Relaxed structures: AlAs/In0.8125Al0.0625Ga0.125P on In0.8125Al0.1875P(001)

Each layer is strained to the substrate's lattice, and an alloy is one quasirandom cell.

Bulk In0.8125Al0.0625Ga0.125P, strained in its (001) plane (1 Al, 2 Ga, 13 In and 16 P atoms), relaxed in r2SCAN+rVV10:
32
Lattice="8.2109 0 0 0 8.2109 0 0 0 11.5859" pbc="T T T"
In 4.144 0.032 0.722
In 8.169 0.04 0.724
Ga 4.147 4.065 0.722
In 8.177 4.07 0.726
P 2.051 0.006 2.143
P 2.157 4.088 2.053
P 6.06 4.004 2.172
P 6.156 0.101 2.263
In 2.069 2.07 3.59
Al 6.138 2.07 3.59
In 2.072 6.132 3.589
In 6.141 6.138 3.593
P 8.106 2.068 4.947
P 4.208 2.053 4.976
P 4.116 6.159 5.097
P 8.202 6.152 5.067
In 4.139 0.041 6.524
In 8.169 0.043 6.518
In 4.143 4.067 6.518
In 8.172 4.07 6.512
P 2.052 4.096 7.938
P 2.059 0.009 7.968
P 6.143 0.106 8.085
P 6.158 4.005 8.056
In 2.072 2.07 9.44
Ga 6.141 2.075 9.445
In 2.077 6.139 9.444
In 6.14 6.143 9.445
P 8.11 2.056 10.775
P 4.206 2.148 10.862
P 8.205 6.16 10.89
P 4.121 6.054 10.978

A superlattice of the two layers (26 Al, 24 As, 3 Ga, 19 In and 24 P atoms), relaxed in r2SCAN:
96
Lattice="8.2109 0 0 0 8.2109 0 0 0 33.96" pbc="T T T"
Al 8.194 0.014 0.64
Al 4.122 0.014 0.681
Al 4.122 4.092 0.694
Al 8.194 4.093 0.674
As 2.042 0.021 2.024
As 2.047 4.086 2.041
As 6.169 0 2.061
As 6.163 4.106 2.078
Al 2.048 2.051 3.437
Al 6.162 2.05 3.445
Al 2.048 6.161 3.404
Al 6.162 6.162 3.444
As 0.002 2.052 4.826
As 4.103 2.051 4.819
As 0.009 6.16 4.814
As 4.096 6.161 4.807
Al 0.003 4.108 6.2
Al 4.102 4.108 6.198
Al 0.003 8.209 6.2
Al 4.102 8.21 6.198
As 2.052 0.001 7.582
As 6.158 0 7.578
As 2.051 4.107 7.586
As 6.159 4.108 7.582
Al 2.05 2.051 8.966
Al 6.161 2.051 8.965
Al 2.05 6.162 8.964
Al 6.161 6.162 8.964
As 4.104 2.05 10.343
As 4.105 6.163 10.336
As 0.001 2.044 10.358
As 0.001 6.169 10.353
Al 0.002 4.11 11.723
Al 4.103 4.11 11.712
Al 4.103 8.208 11.726
Al 0.002 8.209 11.762
As 2.057 4.115 13.1
As 6.154 4.109 13.086
As 2.075 8.202 13.142
As 6.136 8.208 13.128
Al 2.074 2.073 14.489
Al 6.137 2.073 14.483
Al 2.077 6.138 14.528
Al 6.136 6.138 14.496
As 8.209 2.054 15.79
As 8.194 6.157 15.828
As 4.107 2.151 15.889
As 4.126 6.056 15.928
In 4.125 0.015 17.409
In 8.186 0.019 17.41
Ga 4.124 4.082 17.423
In 8.191 4.088 17.411
P 6.06 4.005 18.849
P 2.15 4.112 18.77
P 6.155 0.101 18.936
P 2.05 8.198 18.855
In 2.068 2.069 20.283
Al 6.137 2.068 20.277
In 2.072 6.136 20.323
In 6.14 6.14 20.286
P 8.103 2.068 21.644
P 4.21 2.054 21.672
P 4.127 6.159 21.81
P 8.19 6.151 21.78
In 4.142 0.045 23.233
In 8.167 0.046 23.226
In 4.145 4.062 23.228
In 8.169 4.066 23.222
P 2.059 0.009 24.68
P 2.052 4.094 24.652
P 6.144 0.106 24.8
P 6.158 4.002 24.773
In 2.071 2.068 26.159
Ga 6.143 2.073 26.165
In 2.077 6.139 26.164
In 6.142 6.143 26.164
P 8.11 2.053 27.5
P 4.208 2.144 27.584
P 8.204 6.161 27.619
P 4.123 6.055 27.703
In 4.147 0.032 29.039
In 8.167 0.041 29.045
Ga 4.15 4.06 29.032
In 8.175 4.067 29.041
P 2.16 4.075 30.362
P 2.054 0.017 30.46
P 6.058 3.998 30.496
P 6.154 0.104 30.596
In 2.075 2.074 31.927
Al 6.135 2.073 31.934
In 2.077 6.127 31.879
In 6.137 6.132 31.919
P 8.111 2.077 33.311
P 4.205 2.058 33.358
P 0.01 6.139 33.384
P 4.097 6.153 33.432
